Relaxed surfaces of WMo (Fd-3m)

Miller indices refer to the conventional cell with roughly a = 6.3 Å. A slab's termination, or an adsorbate's site, needn't be the most stable one. Unless it was free, the lattice is the bulk crystal's, which may come from another functional.

A (110) slab (8 Mo and 8 W atoms), relaxed in r2SCAN:
16
Lattice="4.469 0 0 0 6.3201 0 0 0 21.4435" pbc="T T F"
Mo 1.117 2.352 7.432
Mo 3.352 3.968 7.432
W 3.352 0.783 7.459
W 1.117 5.537 7.459
Mo 1.117 0.787 9.605
W 3.352 2.368 9.593
W 1.117 3.952 9.593
Mo 3.352 5.533 9.605
Mo 1.117 2.373 11.839
Mo 3.352 3.947 11.839
W 3.352 0.792 11.851
W 1.117 5.528 11.851
Mo 1.117 0.808 14.012
W 3.352 2.377 13.985
W 1.117 3.943 13.985
Mo 3.352 5.512 14.012

A (110) slab with H added as an adsorbate (1 H, 16 Mo and 16 W atoms), relaxed in r2SCAN with the first 16 atoms held:
33
Lattice="4.469 6.3201 0 -4.469 6.3201 0 0 0 21.4435" pbc="T T F"
Mo 1.117 2.352 6.182
Mo -1.117 3.968 6.182
W -3.352 5.537 6.209
W 1.117 5.537 6.209
W -1.117 7.103 6.209
W 3.352 7.103 6.209
Mo 1.117 8.672 6.182
Mo -1.117 10.288 6.182
W -1.117 2.368 8.343
W 1.117 3.952 8.343
W -1.117 8.688 8.343
W 1.117 10.272 8.343
Mo -1.117 5.533 8.355
Mo 3.352 5.533 8.355
Mo -3.352 7.107 8.355
Mo 1.117 7.107 8.355
Mo 1.122 2.369 10.581
Mo -1.119 3.951 10.591
W -3.356 5.527 10.599
W 1.119 5.528 10.607
W -1.118 7.111 10.603
W 3.355 7.115 10.6
Mo 1.121 8.692 10.587
Mo -1.116 10.266 10.591
W -1.121 2.374 12.732
W -1.126 8.701 12.734
W 1.128 10.257 12.732
W 1.122 3.953 12.754
Mo -1.139 5.509 12.776
Mo 3.396 5.513 12.758
Mo -3.334 7.146 12.757
Mo 1.128 7.143 12.778
H 0.499 5.495 13.837

A (110) slab with H added as an adsorbate (1 H, 16 Mo and 16 W atoms), relaxed in r2SCAN with the first 16 atoms held:
33
Lattice="4.469 6.3201 0 -4.469 6.3201 0 0 0 21.4435" pbc="T T F"
Mo 1.117 2.352 6.182
Mo -1.117 3.968 6.182
W -3.352 5.537 6.209
W 1.117 5.537 6.209
W -1.117 7.103 6.209
W 3.352 7.103 6.209
Mo 1.117 8.672 6.182
Mo -1.117 10.288 6.182
W -1.117 2.368 8.343
W 1.117 3.952 8.343
W -1.117 8.688 8.343
W 1.117 10.272 8.343
Mo -1.117 5.533 8.355
Mo 3.352 5.533 8.355
Mo -3.352 7.107 8.355
Mo 1.117 7.107 8.355
Mo 1.119 2.37 10.592
Mo -1.114 3.949 10.594
W -3.354 5.526 10.602
W 1.12 5.529 10.599
W -1.115 7.115 10.599
W 3.355 7.109 10.596
Mo 1.116 8.694 10.591
Mo -1.121 10.267 10.587
W 1.145 3.949 12.732
W -1.108 8.692 12.732
W 1.099 10.265 12.744
W -1.104 2.383 12.755
Mo -1.098 5.53 12.778
Mo 3.361 5.527 12.757
Mo -3.364 7.138 12.76
Mo 1.109 7.118 12.758
H -1.806 3.909 13.848

A (110) slab with H added as an adsorbate (1 H, 16 Mo and 16 W atoms), relaxed in r2SCAN with the first 16 atoms held:
33
Lattice="4.469 6.3201 0 -4.469 6.3201 0 0 0 21.4435" pbc="T T F"
Mo 1.117 2.352 6.182
Mo -1.117 3.968 6.182
W -3.352 5.537 6.209
W 1.117 5.537 6.209
W -1.117 7.103 6.209
W 3.352 7.103 6.209
Mo 1.117 8.672 6.182
Mo -1.117 10.288 6.182
W -1.117 2.368 8.343
W 1.117 3.952 8.343
W -1.117 8.688 8.343
W 1.117 10.272 8.343
Mo -1.117 5.533 8.355
Mo 3.352 5.533 8.355
Mo -3.352 7.107 8.355
Mo 1.117 7.107 8.355
Mo 1.117 2.373 10.598
Mo -1.116 3.949 10.591
W -3.349 5.525 10.595
W 1.11 5.533 10.596
W -1.11 7.108 10.596
W 3.349 7.115 10.595
Mo 1.116 8.691 10.591
Mo -1.117 10.267 10.598
W -1.125 2.372 12.73
Mo 3.378 5.548 12.748
Mo -3.378 7.093 12.748
W 1.125 10.268 12.73
W 1.109 3.907 12.771
Mo -1.101 5.516 12.755
Mo 1.101 7.124 12.755
W -1.109 8.733 12.771
H 2.234 3.16 14.093

A (110) slab with OH added as an adsorbate (1 H, 16 Mo, 1 O and 16 W atoms), relaxed in r2SCAN with the first 16 atoms held:
34
Lattice="4.469 6.3201 0 -4.469 6.3201 0 0 0 21.4435" pbc="T T F"
Mo 1.117 2.352 6.182
Mo -1.117 3.968 6.182
W -3.352 5.537 6.209
W 1.117 5.537 6.209
W -1.117 7.103 6.209
W 3.352 7.103 6.209
Mo 1.117 8.672 6.182
Mo -1.117 10.288 6.182
W -1.117 2.368 8.343
W 1.117 3.952 8.343
W -1.117 8.688 8.343
W 1.117 10.272 8.343
Mo -1.117 5.533 8.355
Mo 3.352 5.533 8.355
Mo -3.352 7.107 8.355
Mo 1.117 7.107 8.355
Mo 1.128 2.362 10.567
Mo -1.105 3.952 10.598
W -3.354 5.526 10.585
W 1.117 5.525 10.624
W -1.108 7.109 10.608
W 3.349 7.116 10.601
Mo 1.126 8.698 10.57
Mo -1.123 10.262 10.595
W -1.125 2.35 12.723
Mo 3.469 5.52 12.75
W -1.133 8.727 12.728
W 1.146 10.248 12.731
W 1.135 3.938 12.794
Mo -1.18 5.514 12.781
Mo -3.315 7.155 12.757
Mo 1.141 7.163 12.813
O 0.498 5.497 14.159
H 0.473 5.465 15.12

A (110) slab with OH added as an adsorbate (1 H, 16 Mo, 1 O and 16 W atoms), relaxed in r2SCAN with the first 16 atoms held:
34
Lattice="4.469 6.3201 0 -4.469 6.3201 0 0 0 21.4435" pbc="T T F"
Mo 1.117 2.352 6.182
Mo -1.117 3.968 6.182
W -3.352 5.537 6.209
W 1.117 5.537 6.209
W -1.117 7.103 6.209
W 3.352 7.103 6.209
Mo 1.117 8.672 6.182
Mo -1.117 10.288 6.182
W -1.117 2.368 8.343
W 1.117 3.952 8.343
W -1.117 8.688 8.343
W 1.117 10.272 8.343
Mo -1.117 5.533 8.355
Mo 3.352 5.533 8.355
Mo -3.352 7.107 8.355
Mo 1.117 7.107 8.355
Mo 1.117 2.363 10.57
Mo -1.084 3.946 10.607
W -3.352 5.521 10.595
W 1.117 5.527 10.602
W -1.117 7.113 10.595
W 3.351 7.113 10.595
Mo 1.117 8.693 10.582
Mo -1.15 10.266 10.607
W -1.118 2.375 12.716
Mo -1.131 5.533 12.741
Mo 3.366 5.533 12.741
Mo -3.352 7.114 12.725
Mo 1.117 7.153 12.719
W -1.117 8.695 12.716
W 1.117 10.264 12.729
W 1.117 3.95 13.012
O 1.117 4.017 14.913
H 1.117 4.83 15.428
